Relaxed point defects in InCdAlSnN4 (I-4)

Each is one defect in a periodic cell, named by the atoms that it adds and removes. Nearby atoms may have rearranged, and its site needn't be the most stable one. Unless it was free, the lattice is the bulk crystal's, which may come from another functional.

N in place of one Cd atom (Al8Cd7In8N33Sn8, charge -3), loosely relaxed in r2SCAN:
64
Lattice="-9.7322 0 0 0 -9.7322 0 -4.8661 -4.8661 9.5022" pbc="T T T"
In -5.044 -9.711 0.003
Al -2.464 -7.26 0.015
Al -7.349 -2.399 0.045
Al -2.475 -2.427 0.001
In -0.038 -4.911 0.066
In -9.771 -9.498 0.289
N -7.894 -8.658 0.718
N -3.545 -8.471 1.027
N -6.259 -6.061 1.06
N -1.484 -6.096 1.062
N -8.353 -3.621 1.096
N -3.461 -3.599 1.107
N -1.502 -1.253 1.081
N -6.328 -1.28 1.182
Sn -2.585 -9.76 2.324
Sn -7.46 -9.633 2.404
Cd -4.898 -7.279 2.399
Sn -7.357 -4.898 2.381
Sn -2.414 -4.885 2.376
Cd -9.766 -2.394 2.368
Cd -4.897 -2.444 2.382
N -9.788 -8.573 2.547
N -10.723 -8.976 3.449
N -6.034 -3.891 3.648
N -8.492 -10.861 3.742
N -3.734 -10.75 3.72
N -6.098 -8.701 3.688
N -8.563 -5.827 3.698
N -3.702 -5.844 3.675
N -10.931 -3.822 3.682
In -7.388 -7.263 4.702
In -2.389 -7.314 4.652
Al -9.73 -4.855 4.741
Al -9.642 -9.801 4.778
Al -4.909 -9.697 4.773
Al -4.885 -4.874 4.767
In -7.23 -2.494 4.752
In -2.455 -2.44 4.766
N -10.762 -10.891 5.811
N -8.741 -8.546 5.85
N -3.875 -8.506 5.825
N -10.786 -6.007 5.841
N -5.911 -6.048 5.849
N -8.681 -3.694 5.833
N -5.878 -10.912 5.861
N -3.879 -3.678 5.855
Sn -9.667 -12.125 7.06
Cd -12.18 -9.678 7.096
Cd -7.276 -9.694 7.128
Sn -9.779 -7.276 7.116
Sn -4.871 -12.159 7.166
Sn -4.874 -7.263 7.171
Cd -12.225 -4.872 7.201
Cd -7.304 -4.879 7.185
N -10.931 -13.104 8.278
N -6.146 -13.148 8.445
N -13.336 -11.096 8.397
N -8.485 -11.097 8.396
N -11.023 -8.279 8.43
N -6.135 -8.306 8.443
N -8.55 -6.273 8.44
N -13.426 -6.242 8.503
Al -12.076 -12.095 9.413
In -9.725 -9.68 9.499

N in place of one Cd atom (Al8Cd7In8N33Sn8, charge +2, atomic moments summing to 0.8 μB), loosely relaxed in r2SCAN:
64
Lattice="-9.7322 0 0 0 -9.7322 0 -4.8661 -4.8661 9.5022" pbc="T T T"
Al -7.378 -7.159 0.011
In -9.658 -4.897 0.041
Al -7.325 -2.413 0.035
In -4.866 -4.886 0.061
N -3.506 -8.498 1.025
N -6.333 -6.103 1.122
N -3.337 -3.736 1.113
N -8.316 -3.612 1.113
N -1.411 -1.287 1.054
N -6.389 -1.133 1.111
N -1.088 -6.635 1.343
N -8.879 -8.228 1.359
N -10.017 -7.624 2.062
Sn -2.437 -9.723 2.246
Sn -7.398 -9.649 2.449
Cd -4.876 -7.294 2.356
Sn -7.339 -4.865 2.442
Cd -9.736 -2.437 2.374
Cd -4.842 -2.41 2.355
Sn -2.322 -4.948 2.457
N -10.658 -8.393 3.134
N -3.604 -10.677 3.629
N -3.671 -5.903 3.649
N -6.009 -3.815 3.648
N -8.557 -10.773 3.679
N -6.072 -8.67 3.664
N -8.549 -5.84 3.726
N -10.876 -3.845 3.703
In -12.136 -12.134 4.733
Al -9.612 -9.707 4.75
Al -4.841 -9.692 4.708
In -12.087 -7.235 4.701
In -7.326 -7.234 4.733
Al -4.844 -4.854 4.741
Al -9.696 -4.861 4.793
In -7.287 -2.45 4.763
N -5.859 -10.885 5.783
N -10.741 -10.821 5.792
N -8.707 -8.515 5.841
N -3.769 -8.513 5.76
N -5.852 -6.045 5.841
N -3.817 -3.653 5.795
N -10.735 -6.049 5.869
N -8.747 -3.629 5.897
Sn -4.865 -12.154 7.065
Cd -12.151 -9.679 7.133
Cd -7.283 -9.741 7.103
Sn -4.832 -7.317 7.102
Cd -7.336 -4.913 7.09
Cd -12.172 -4.843 7.106
Sn -9.763 -12.102 7.169
Sn -9.739 -7.314 7.164
N -6.115 -13.205 8.331
N -13.379 -11.116 8.368
N -6.064 -8.383 8.429
N -13.344 -6.263 8.421
N -11.083 -13.123 8.478
N -8.434 -11.14 8.481
N -10.973 -8.307 8.495
N -8.489 -6.312 8.467
In -4.951 -4.913 9.414
Al -7.287 -12.299 9.458
Al -7.271 -7.365 9.496
In -9.796 -4.862 9.472

N in place of one Cd atom (Al8Cd7In8N33Sn8, charge +4, atomic moments summing to 0.7 μB), loosely relaxed in r2SCAN:
64
Lattice="-9.7322 0 0 0 -9.7322 0 -4.8661 -4.8661 9.5022" pbc="T T T"
In -4.858 -4.875 0.024
Al -7.323 -2.408 0.021
N -3.5 -8.486 1.028
N -6.322 -6.113 1.099
N -3.36 -3.724 1.112
N -8.336 -3.602 1.095
N -1.408 -1.277 1.061
N -6.38 -1.151 1.112
N -8.892 -8.185 1.423
N -1.009 -6.626 1.412
N -10.054 -7.674 2.029
Sn -2.466 -9.739 2.237
Cd -4.883 -7.3 2.345
Sn -7.275 -4.813 2.351
Cd -9.744 -2.436 2.374
Cd -4.852 -2.408 2.36
Sn -7.381 -9.7 2.464
Sn -2.389 -4.915 2.479
N -10.64 -8.361 3.129
N -3.604 -10.682 3.634
N -6.065 -8.682 3.648
N -8.559 -10.795 3.684
N -3.705 -5.909 3.653
N -10.878 -3.857 3.687
N -6.041 -3.83 3.665
N -8.414 -5.739 3.832
In -12.139 -12.134 4.738
Al -4.842 -9.699 4.712
In -12.129 -7.228 4.716
In -7.289 -12.176 4.783
Al -9.591 -9.749 4.782
In -7.254 -7.306 4.798
Al -4.861 -4.863 4.755
Al -9.748 -4.819 4.843
N -5.863 -10.887 5.781
N -10.741 -10.842 5.795
N -8.71 -8.514 5.836
N -3.781 -8.513 5.762
N -10.739 -6.067 5.848
N -3.822 -3.658 5.784
N -5.865 -6.043 5.864
N -8.734 -3.641 5.902
Sn -4.857 -12.149 7.052
Cd -12.143 -9.673 7.114
Cd -7.276 -9.744 7.105
Sn -4.832 -7.323 7.112
Cd -7.337 -4.912 7.119
Cd -12.177 -4.846 7.091
Sn -9.769 -12.112 7.164
Sn -9.741 -7.313 7.164
N -13.374 -11.111 8.348
N -6.091 -13.188 8.354
N -6.076 -8.376 8.431
N -13.34 -6.252 8.416
N -11.075 -13.139 8.461
N -8.444 -11.139 8.458
N -10.98 -8.307 8.483
N -8.496 -6.306 8.471
Al -7.334 -12.311 9.408
In -4.969 -4.938 9.387
Al -12.212 -12.007 9.457
In -14.515 -9.746 9.491
Al -7.279 -7.36 9.498
In -9.805 -4.867 9.468

N in place of one Al atom (Al7Cd8In8N33Sn8, charge +2), loosely relaxed in r2SCAN:
64
Lattice="-9.7322 0 0 0 -9.7322 0 -4.8661 -4.8661 9.5022" pbc="T T T"
Al -7.286 -7.294 0.005
Al -2.389 -7.312 0.044
In -0.015 -4.89 0.009
Al -2.434 -2.46 0.002
Al -7.307 -2.435 0.003
In -9.727 -0.005 0.009
In -4.862 -4.877 0.055
N -8.317 -3.654 1.05
N -6.218 -1.223 0.984
N -8.304 -8.494 1.081
N -6.281 -6.13 1.103
N -3.438 -3.625 1.1
N -1.41 -1.269 1.087
N -3.376 -8.491 1.166
N -1.379 -6.151 1.158
Sn -7.284 -9.799 2.345
Cd -4.893 -2.431 2.346
Sn -2.39 -9.812 2.43
Cd -9.682 -7.349 2.415
Cd -4.872 -7.319 2.39
Sn -7.307 -4.87 2.378
Sn -2.425 -4.869 2.396
Cd -9.701 -2.451 2.38
N -8.459 -10.865 3.555
N -6.024 -3.878 3.648
N -3.697 -10.742 3.688
N -6.067 -8.733 3.673
N -8.58 -5.877 3.695
N -3.674 -5.902 3.672
N -10.931 -3.83 3.704
N -10.755 -8.85 4.018
In -7.332 -7.332 4.657
Al -4.877 -4.888 4.743
In -7.272 -2.413 4.684
In -2.481 -2.442 4.702
Al -4.882 -9.723 4.768
Al -9.738 -4.834 4.776
In -12.211 -7.217 4.852
N -10.119 -9.447 5.098
N -10.639 -10.574 5.68
N -9.091 -8.753 5.715
N -5.887 -10.907 5.844
N -3.846 -8.54 5.84
N -5.932 -6.088 5.809
N -3.854 -3.686 5.835
N -8.734 -3.615 5.82
N -10.744 -6.03 5.867
Sn -4.895 -12.181 7.125
Sn -9.639 -12.076 7.122
Cd -7.322 -9.751 7.086
Sn -4.902 -7.293 7.132
Cd -7.303 -4.843 7.087
Cd -12.277 -9.694 7.22
Sn -9.818 -7.274 7.194
Cd -12.175 -4.821 7.174
N -6.125 -13.2 8.426
N -10.937 -13.106 8.369
N -13.354 -11.182 8.408
N -10.998 -8.364 8.435
N -6.149 -8.351 8.39
N -13.357 -6.29 8.406
N -8.451 -6.31 8.373
N -8.437 -11.118 8.467
In -9.668 -14.558 9.483

N in place of one Al atom (Al7Cd8In8N33Sn8, charge -2), loosely relaxed in r2SCAN:
64
Lattice="-9.7322 0 0 0 -9.7322 0 -4.8661 -4.8661 9.5022" pbc="T T T"
In -9.694 -9.713 0.029
Al -2.399 -7.296 0.013
In -0.009 -4.838 0.015
Al -7.259 -2.381 0
N -3.488 -8.481 1.002
N -6.243 -6.086 1.036
N -8.282 -3.605 1.034
N -8.254 -8.473 1.069
N -1.39 -6.091 1.062
N -3.422 -3.61 1.075
N -6.255 -1.199 1.064
N -1.413 -1.237 1.057
Sn -2.425 -9.67 2.328
Sn -7.266 -4.849 2.346
Cd -4.869 -2.41 2.328
Sn -7.285 -9.725 2.418
Cd -9.66 -7.292 2.379
Cd -4.856 -7.289 2.362
Sn -2.415 -4.879 2.365
Cd -9.704 -2.378 2.381
N -11.006 -8.539 3.475
N -8.429 -10.864 3.593
N -3.692 -10.708 3.625
N -3.674 -5.861 3.649
N -8.503 -5.842 3.644
N -5.99 -3.858 3.63
N -6.038 -8.655 3.684
N -10.906 -3.831 3.653
Al -4.862 -9.702 4.74
In -2.425 -7.339 4.709
Al -9.707 -4.862 4.72
Al -4.82 -4.842 4.727
In -7.266 -2.443 4.701
In -2.486 -2.42 4.659
In -7.346 -7.293 4.909
N -5.844 -10.924 5.817
N -3.881 -8.521 5.844
N -10.732 -6.061 5.783
N -5.803 -5.955 5.84
N -8.668 -3.713 5.825
N -3.814 -3.661 5.818
N -10.843 -11.112 5.937
N -10.586 -9.783 5.863
N -9.456 -9.363 6.26
Cd -7.284 -9.718 7.023
Sn -9.593 -7.317 6.974
Sn -4.838 -12.165 7.118
Sn -4.882 -7.248 7.118
Cd -12.132 -4.887 7.086
Cd -7.257 -4.883 7.141
Sn -9.603 -12.222 7.177
Cd -12.342 -9.551 7.351
N -10.965 -13.183 8.384
N -6.081 -13.17 8.425
N -13.35 -11.161 8.446
N -8.414 -11.135 8.443
N -6.122 -8.311 8.394
N -10.925 -8.201 8.416
N -13.334 -6.261 8.416
N -8.462 -6.289 8.411
In -9.707 -9.684 9.446
Al -12.12 -12.164 9.491
Al -7.285 -7.29 9.495
In -9.732 -4.889 9.46

N in place of one Al atom (Al7Cd8In8N33Sn8, charge +3, atomic moments summing to 0.7 μB), loosely relaxed in r2SCAN:
64
Lattice="-9.7322 0 0 0 -9.7322 0 -4.8661 -4.8661 9.5022" pbc="T T T"
Al -7.29 -7.279 0.002
In -0.016 -4.881 0.018
Al -2.441 -2.456 0.001
Al -2.395 -7.302 0.051
In -4.867 -4.871 0.059
N -6.206 -1.225 0.985
N -8.324 -8.476 1.077
N -6.285 -6.126 1.109
N -8.313 -3.625 1.081
N -3.439 -3.623 1.1
N -1.425 -1.251 1.087
N -3.39 -8.482 1.168
N -1.382 -6.141 1.162
Sn -7.214 -9.72 2.279
Cd -9.799 -2.51 2.326
Cd -4.88 -2.435 2.344
Sn -2.417 -9.805 2.431
Cd -9.692 -7.326 2.421
Cd -4.872 -7.308 2.398
Sn -7.303 -4.871 2.383
Sn -2.439 -4.871 2.401
N -8.326 -11.038 3.381
N -6.012 -3.881 3.648
N -3.714 -10.739 3.693
N -6.094 -8.728 3.696
N -8.58 -5.864 3.699
N -3.677 -5.905 3.682
N -10.947 -3.829 3.717
N -10.742 -8.87 3.999
In -7.333 -7.3 4.678
In -2.502 -2.442 4.708
Al -4.89 -9.722 4.777
Al -4.87 -4.891 4.756
Al -9.742 -4.83 4.78
In -7.209 -2.481 4.757
In -12.21 -7.221 4.854
N -10.125 -9.456 5.091
N -10.625 -10.599 5.655
N -9.077 -8.78 5.694
N -3.849 -8.54 5.838
N -5.93 -6.08 5.822
N -3.86 -3.68 5.848
N -8.737 -3.606 5.824
N -5.898 -10.903 5.858
N -10.74 -6.04 5.863
Sn -4.891 -12.176 7.144
Sn -9.645 -12.073 7.134
Cd -7.319 -9.743 7.119
Sn -4.895 -7.29 7.138
Cd -7.303 -4.844 7.102
Cd -12.275 -9.696 7.209
Sn -9.814 -7.284 7.188
Cd -12.172 -4.825 7.171
N -6.133 -13.191 8.432
N -10.946 -13.105 8.372
N -13.357 -11.16 8.417
N -11.003 -8.365 8.429
N -6.141 -8.341 8.401
N -13.356 -6.282 8.414
N -8.458 -6.313 8.371
N -8.445 -11.113 8.474
In -9.657 -14.549 9.464
Al -12.172 -7.291 9.5
In -4.873 -4.868 9.501

N in place of one Al atom (Al7Cd8In8N33Sn8, charge +1, atomic moments summing to 0.8 μB), loosely relaxed in r2SCAN:
64
Lattice="-9.7322 0 0 0 -9.7322 0 -4.8661 -4.8661 9.5022" pbc="T T T"
In -9.731 -9.735 0.009
Al -7.287 -7.29 0
Al -2.397 -7.308 0.041
In -4.866 -4.873 0.048
In -0.018 -4.888 0.01
Al -2.443 -2.457 0.002
Al -7.305 -2.43 0.008
N -6.218 -1.215 0.992
N -8.303 -8.488 1.076
N -6.28 -6.131 1.106
N -8.317 -3.653 1.056
N -3.438 -3.628 1.107
N -1.418 -1.266 1.082
N -3.373 -8.494 1.165
N -1.385 -6.152 1.16
Sn -7.284 -9.788 2.345
Sn -2.36 -9.793 2.449
Cd -9.699 -7.369 2.434
Cd -4.866 -7.319 2.396
Sn -7.309 -4.873 2.384
Sn -2.429 -4.872 2.409
Cd -9.715 -2.453 2.371
Cd -4.883 -2.42 2.352
N -8.454 -10.881 3.539
N -6.016 -3.882 3.647
N -3.691 -10.735 3.688
N -6.069 -8.731 3.673
N -8.58 -5.881 3.696
N -3.67 -5.911 3.689
N -10.929 -3.828 3.703
N -10.774 -8.834 3.998
In -2.439 -12.136 4.725
In -7.361 -7.359 4.683
Al -4.87 -4.891 4.749
In -7.273 -2.423 4.684
Al -4.885 -9.723 4.769
In -12.191 -7.265 4.848
Al -9.742 -4.837 4.779
N -10.027 -9.517 5.022
N -10.682 -10.569 5.74
N -9.052 -8.747 5.718
N -5.891 -10.915 5.841
N -5.942 -6.085 5.809
N -3.845 -3.673 5.828
N -8.729 -3.619 5.821
N -3.878 -8.539 5.853
N -10.755 -6.02 5.87
Sn -4.886 -12.175 7.126
Sn -9.66 -12.044 7.086
Cd -7.339 -9.744 7.068
Sn -4.91 -7.29 7.136
Cd -7.315 -4.846 7.094
Cd -12.25 -9.691 7.197
Sn -9.815 -7.305 7.164
Cd -12.168 -4.824 7.168
N -6.126 -13.194 8.424
N -10.935 -13.09 8.36
N -13.358 -11.17 8.415
N -6.16 -8.354 8.392
N -13.362 -6.287 8.413
N -8.465 -6.316 8.373
N -8.444 -11.122 8.46
N -11 -8.348 8.457
In -9.67 -14.555 9.467

N in place of one Al atom (Al7Cd8In8N33Sn8, charge -1, atomic moments summing to 0.6 μB), loosely relaxed in r2SCAN:
64
Lattice="-9.7322 0 0 0 -9.7322 0 -4.8661 -4.8661 9.5022" pbc="T T T"
In -9.705 -9.721 0.015
Al -2.404 -7.302 0.021
In -0.024 -4.849 0.006
Al -7.299 -2.4 0.025
N -3.493 -8.494 0.999
N -1.425 -1.246 1.037
N -8.262 -8.489 1.061
N -6.265 -6.103 1.053
N -1.4 -6.09 1.073
N -8.328 -3.613 1.054
N -3.424 -3.611 1.076
N -6.255 -1.216 1.052
Sn -2.432 -9.69 2.32
Cd -4.838 -7.288 2.349
Sn -7.28 -4.841 2.342
Cd -4.864 -2.414 2.337
Sn -7.293 -9.746 2.401
Cd -9.672 -7.307 2.361
Sn -2.413 -4.864 2.381
Cd -9.726 -2.368 2.391
N -11.002 -8.566 3.466
N -8.435 -10.863 3.593
N -3.684 -10.719 3.634
N -8.518 -5.853 3.649
N -5.996 -3.867 3.628
N -6.028 -8.679 3.667
N -3.669 -5.867 3.652
N -10.904 -3.826 3.684
In -2.439 -12.107 4.69
Al -4.857 -9.719 4.743
In -2.421 -7.357 4.692
Al -9.708 -4.865 4.742
Al -4.809 -4.834 4.72
In -7.267 -2.444 4.692
In -7.251 -7.244 4.771
N -5.847 -10.933 5.816
N -3.869 -8.534 5.837
N -10.738 -6.073 5.792
N -5.806 -5.968 5.835
N -8.673 -3.707 5.829
N -3.802 -3.643 5.807
N -10.729 -10.966 5.933
N -10.463 -9.64 5.863
N -9.311 -9.198 6.241
Sn -4.848 -12.18 7.118
Cd -7.263 -9.778 7.07
Sn -9.753 -7.29 7.108
Sn -4.868 -7.264 7.113
Cd -12.155 -4.875 7.083
Cd -7.264 -4.884 7.129
Sn -9.599 -12.211 7.176
Cd -12.337 -9.614 7.31
N -10.975 -13.172 8.364
N -6.098 -13.179 8.421
N -13.364 -11.172 8.444
N -6.135 -8.319 8.366
N -13.338 -6.27 8.412
N -8.471 -6.31 8.383
N -8.43 -11.141 8.463
N -10.987 -8.267 8.467
Al -12.135 -12.171 9.49
In -9.71 -9.712 9.492
Al -7.289 -7.306 9.482
In -9.745 -4.877 9.459

N in place of one Sn atom (Al8Cd8In8N33Sn7, charge +1), loosely relaxed in r2SCAN:
64
Lattice="-9.7322 0 0 0 -9.7322 0 -4.8661 -4.8661 9.5022" pbc="T T T"
In -9.697 -4.882 0.019
In -4.807 -4.931 0.019
N -3.494 -8.55 1.027
N -8.2 -3.604 1.005
N -1.485 -1.253 1
N -8.325 -8.484 1.087
N -6.273 -6.113 1.055
N -1.43 -6.13 1.071
N -3.47 -3.645 1.09
N -6.272 -1.224 1.142
Cd -9.692 -2.386 2.319
Sn -7.317 -9.684 2.432
Sn -2.45 -9.742 2.37
Cd -9.748 -7.303 2.385
Cd -4.884 -7.337 2.395
Sn -7.273 -4.873 2.377
Sn -2.433 -4.891 2.397
Cd -4.858 -2.443 2.413
N -10.893 -3.785 3.594
N -3.707 -10.719 3.684
N -10.94 -8.713 3.688
N -8.557 -5.877 3.663
N -3.717 -5.896 3.655
N -6.068 -3.841 3.69
N -8.586 -10.65 3.775
N -6.133 -8.65 3.785
Al -9.768 -4.855 4.738
In -2.451 -2.443 4.742
In -7.316 -12.151 4.767
Al -9.869 -9.718 4.841
Al -4.878 -9.702 4.79
In -12.122 -7.251 4.826
Al -4.876 -4.869 4.76
In -7.398 -7.212 4.906
N -10.783 -5.978 5.761
N -8.724 -3.681 5.828
N -3.865 -3.673 5.828
N -10.792 -10.937 5.886
N -5.907 -10.898 5.852
N -3.831 -8.541 5.861
N -5.889 -6.031 5.894
N -8.992 -8.259 6.385
Sn -9.751 -12.203 7.131
Sn -4.866 -12.17 7.125
Cd -12.116 -9.667 7.144
Sn -4.838 -7.294 7.142
Cd -12.112 -4.904 7.059
Cd -7.386 -4.91 7.12
Cd -7.267 -9.753 7.178
N -9.494 -7.616 7.501
N -10.602 -8.134 8.186
N -8.709 -6.669 8.191
N -10.989 -13.209 8.423
N -6.136 -13.223 8.395
N -8.475 -11.175 8.394
N -13.324 -11.137 8.403
N -6.084 -8.341 8.422
N -13.304 -6.284 8.416
In -9.779 -4.951 9.43
Al -12.164 -12.182 9.493
Al -7.303 -12.202 9.491
Al -7.305 -7.409 9.485
Al -12.07 -7.212 9.474
In -14.585 -4.874 9.479

N in place of one Sn atom (Al8Cd8In8N33Sn7, charge +3), loosely relaxed in r2SCAN:
64
Lattice="-9.7322 0 0 0 -9.7322 0 -4.8661 -4.8661 9.5022" pbc="T T T"
In -4.937 -9.654 0.027
In -0.042 -9.718 0.017
N -6.25 -6.051 1.029
N -8.27 -3.593 1.029
N -1.521 -1.264 1.023
N -8.318 -8.467 1.071
N -3.471 -8.481 1.055
N -1.424 -6.109 1.088
N -6.261 -1.226 1.092
N -3.467 -3.646 1.159
Cd -9.802 -2.504 2.322
Sn -7.29 -9.699 2.367
Sn -2.49 -9.731 2.369
Cd -9.742 -7.299 2.368
Cd -4.837 -7.239 2.378
Sn -7.294 -4.86 2.366
Sn -2.418 -4.916 2.443
Cd -4.879 -2.433 2.412
N -8.542 -10.789 3.634
N -5.996 -8.712 3.633
N -3.679 -10.764 3.694
N -10.946 -8.713 3.656
N -8.543 -5.9 3.683
N -6.037 -3.884 3.681
N -3.607 -5.938 3.795
N -10.883 -3.94 3.789
Al -9.816 -9.812 4.67
In -7.26 -7.288 4.727
Al -4.85 -9.73 4.767
Al -9.592 -4.881 4.844
Al -4.865 -4.893 4.797
In -7.272 -2.462 4.759
In -2.449 -2.463 4.778
In -12.112 -7.387 4.899
N -8.503 -8.823 5.514
N -10.778 -10.913 5.84
N -5.88 -10.931 5.835
N -3.87 -8.565 5.902
N -5.923 -6.05 5.876
N -8.685 -3.657 5.89
N -3.856 -3.694 5.863
N -10.421 -6.41 6.391
Sn -9.73 -12.129 7.13
Cd -12.113 -9.681 7.135
Cd -7.317 -9.725 7.081
Sn -4.872 -12.167 7.154
Sn -4.906 -7.301 7.151
Cd -7.37 -4.926 7.161
Cd -12.224 -4.837 7.194
N -9.988 -6.966 7.562
N -10.754 -7.942 8.213
N -8.864 -6.478 8.211
N -11 -13.162 8.386
N -6.156 -13.201 8.408
N -13.34 -11.098 8.407
N -8.481 -11.114 8.406
N -6.183 -8.319 8.41
N -13.382 -6.266 8.418
Al -12.17 -12.129 9.492
Al -7.306 -12.145 9.492
In -9.679 -9.662 9.457
In -4.891 -9.727 9.493
Al -7.398 -7.393 9.501
Al -12.164 -7.195 9.492

N in place of one Sn atom (Al8Cd8In8N33Sn7, charge -1), loosely relaxed in r2SCAN:
64
Lattice="-9.7322 0 0 0 -9.7322 0 -4.8661 -4.8661 9.5022" pbc="T T T"
Al -2.428 -2.541 0.038
Al -7.298 -2.282 0.034
In -4.75 -4.959 0.056
N -3.496 -8.515 1.013
N -8.256 -3.61 0.977
N -1.482 -1.234 0.994
N -8.319 -8.458 1.086
N -6.274 -6.099 1.053
N -1.436 -6.131 1.074
N -3.431 -3.669 1.169
N -6.323 -1.185 1.181
Sn -2.48 -9.741 2.342
Sn -7.285 -4.836 2.348
Cd -9.736 -2.43 2.266
Cd -9.743 -7.291 2.406
Cd -4.867 -7.315 2.393
Cd -4.874 -2.426 2.39
Sn -7.329 -9.667 2.462
Sn -2.414 -4.919 2.454
N -8.591 -10.814 3.612
N -10.94 -8.761 3.604
N -8.55 -5.821 3.611
N -10.889 -3.779 3.612
N -3.699 -10.741 3.671
N -6.037 -8.669 3.71
N -3.699 -5.93 3.696
N -6.047 -3.851 3.673
In -7.297 -12.141 4.745
Al -9.734 -9.738 4.716
Al -9.753 -4.859 4.732
In -2.444 -2.437 4.745
Al -4.856 -9.709 4.777
In -12.036 -7.307 4.836
In -7.435 -7.28 4.819
Al -4.873 -4.886 4.76
N -8.753 -8.58 5.708
N -10.745 -5.988 5.742
N -10.768 -10.913 5.83
N -5.89 -10.895 5.838
N -8.711 -3.674 5.835
N -3.865 -3.685 5.828
N -3.803 -8.555 5.887
N -5.921 -6.053 5.865
Cd -7.423 -9.632 7.036
Cd -12.087 -4.936 7.038
Sn -9.748 -12.165 7.108
Sn -4.864 -12.149 7.103
Sn -4.87 -7.303 7.131
Cd -7.359 -4.89 7.091
Cd -12.026 -9.64 7.162
N -9.462 -7.741 8.249
N -11.025 -13.155 8.392
N -6.133 -13.204 8.387
N -8.459 -11.172 8.381
N -13.328 -11.11 8.388
N -6.131 -8.334 8.411
N -13.36 -6.25 8.413
N -10.743 -8.007 8.501
N -8.837 -6.613 8.581
In -4.864 -14.573 9.493
Al -7.305 -12.187 9.479
Al -12.179 -12.147 9.486
In -4.879 -9.745 9.482
In -9.858 -4.859 9.482

N in place of one Sn atom (Al8Cd8In8N33Sn7, charge +2, atomic moments summing to 0.7 μB), loosely relaxed in r2SCAN:
64
Lattice="-9.7322 0 0 0 -9.7322 0 -4.8661 -4.8661 9.5022" pbc="T T T"
In -4.939 -9.656 0.038
In -0.041 -9.719 0.014
Al -2.527 -2.526 0
N -6.254 -6.061 1.031
N -8.265 -3.61 1.004
N -1.528 -1.257 1.015
N -8.316 -8.473 1.07
N -3.471 -8.484 1.059
N -1.422 -6.113 1.084
N -6.267 -1.227 1.092
N -3.468 -3.647 1.158
Cd -9.787 -2.49 2.312
Sn -7.311 -9.717 2.386
Sn -2.474 -9.728 2.377
Cd -9.734 -7.298 2.367
Cd -4.85 -7.256 2.39
Sn -7.29 -4.852 2.36
Sn -2.421 -4.922 2.439
Cd -4.88 -2.427 2.419
N -8.573 -10.826 3.594
N -3.674 -10.758 3.691
N -10.923 -8.714 3.66
N -6.024 -8.712 3.65
N -8.541 -5.889 3.674
N -6.031 -3.89 3.679
N -3.606 -5.952 3.792
N -10.89 -3.944 3.775
Al -9.755 -9.802 4.676
In -7.271 -7.28 4.746
In -7.281 -2.443 4.738
Al -4.865 -9.74 4.762
Al -9.589 -4.859 4.817
Al -4.856 -4.894 4.792
In -12.164 -2.45 4.768
In -12.101 -7.398 4.903
N -8.56 -8.721 5.603
N -10.757 -10.908 5.835
N -5.894 -10.925 5.828
N -3.868 -8.573 5.899
N -5.911 -6.041 5.88
N -8.682 -3.659 5.885
N -3.839 -3.694 5.851
N -10.428 -6.41 6.404
Sn -4.882 -12.163 7.127
Sn -9.726 -12.134 7.13
Cd -12.109 -9.694 7.127
Cd -7.324 -9.723 7.106
Sn -4.903 -7.305 7.15
Cd -7.372 -4.927 7.16
Cd -12.223 -4.838 7.187
N -9.991 -6.969 7.571
N -10.754 -7.948 8.22
N -8.867 -6.479 8.219
N -10.999 -13.167 8.387
N -6.152 -13.199 8.403
N -13.342 -11.113 8.396
N -8.49 -11.123 8.421
N -6.175 -8.31 8.42
N -13.377 -6.266 8.417
Al -7.307 -12.154 9.494
Al -12.173 -12.136 9.49
In -9.686 -9.664 9.462
In -4.887 -9.729 9.484
Al -12.166 -7.199 9.494

N in place of one In atom (Al8Cd8In7N33Sn8, charge +2, atomic moments summing to 1.3 μB), loosely relaxed in r2SCAN:
64
Lattice="-9.7322 0 0 0 -9.7322 0 -4.8661 -4.8661 9.5022" pbc="T T T"
In -4.776 -4.854 0.021
In -0.032 -4.878 0.009
Al -7.234 -2.517 0.047
In -4.903 -0.002 0.006
Al -2.523 -7.301 0.183
N -1.444 -0.823 0.682
N -1.432 -6.113 1.123
N -6.247 -6.045 1.086
N -8.348 -3.628 1.085
N -3.368 -3.535 1.091
N -6.286 -1.27 1.092
N -3.596 -8.453 1.165
N -8.096 -8.268 1.29
Sn -7.267 -9.786 2.418
Sn -2.48 -9.629 2.4
Cd -9.747 -7.305 2.388
Sn -7.302 -4.854 2.394
Sn -2.422 -4.834 2.402
Cd -9.685 -2.414 2.361
Cd -4.851 -2.432 2.386
Cd -4.95 -7.265 2.471
N -8.58 -10.755 3.668
N -3.655 -10.761 3.668
N -6.049 -8.775 3.74
N -10.919 -8.705 3.685
N -8.544 -5.886 3.679
N -3.678 -5.856 3.671
N -10.893 -3.791 3.653
N -6.046 -3.832 3.67
Al -9.734 -4.856 4.744
Al -4.866 -4.857 4.747
In -12.153 -12.153 4.782
In -7.285 -12.161 4.762
Al -4.845 -9.781 4.808
Al -9.748 -9.737 4.772
In -7.31 -7.331 4.754
In -2.454 -7.285 4.765
N -8.715 -8.568 5.85
N -3.849 -8.557 5.847
N -10.753 -6.04 5.823
N -5.881 -6.047 5.817
N -8.719 -3.659 5.835
N -5.856 -11.005 5.925
N -10.751 -10.912 5.87
N -3.838 -3.712 5.853
Cd -7.402 -4.973 6.978
Sn -9.715 -12.149 7.147
Cd -7.279 -9.744 7.123
Sn -9.765 -7.322 7.108
Sn -4.886 -7.29 7.112
Cd -12.138 -4.844 7.148
Sn -4.845 -12.302 7.209
Cd -12.197 -9.753 7.151
N -13.104 -6.482 8.247
N -10.974 -13.161 8.425
N -8.411 -11.195 8.446
N -10.944 -8.376 8.429
N -6.099 -8.304 8.415
N -8.526 -6.267 8.392
N -13.402 -11.197 8.463
N -6.097 -13.469 8.868
N -5.839 -5.006 9.147
Al -7.312 -7.292 9.39
Al -12.091 -12.096 9.492
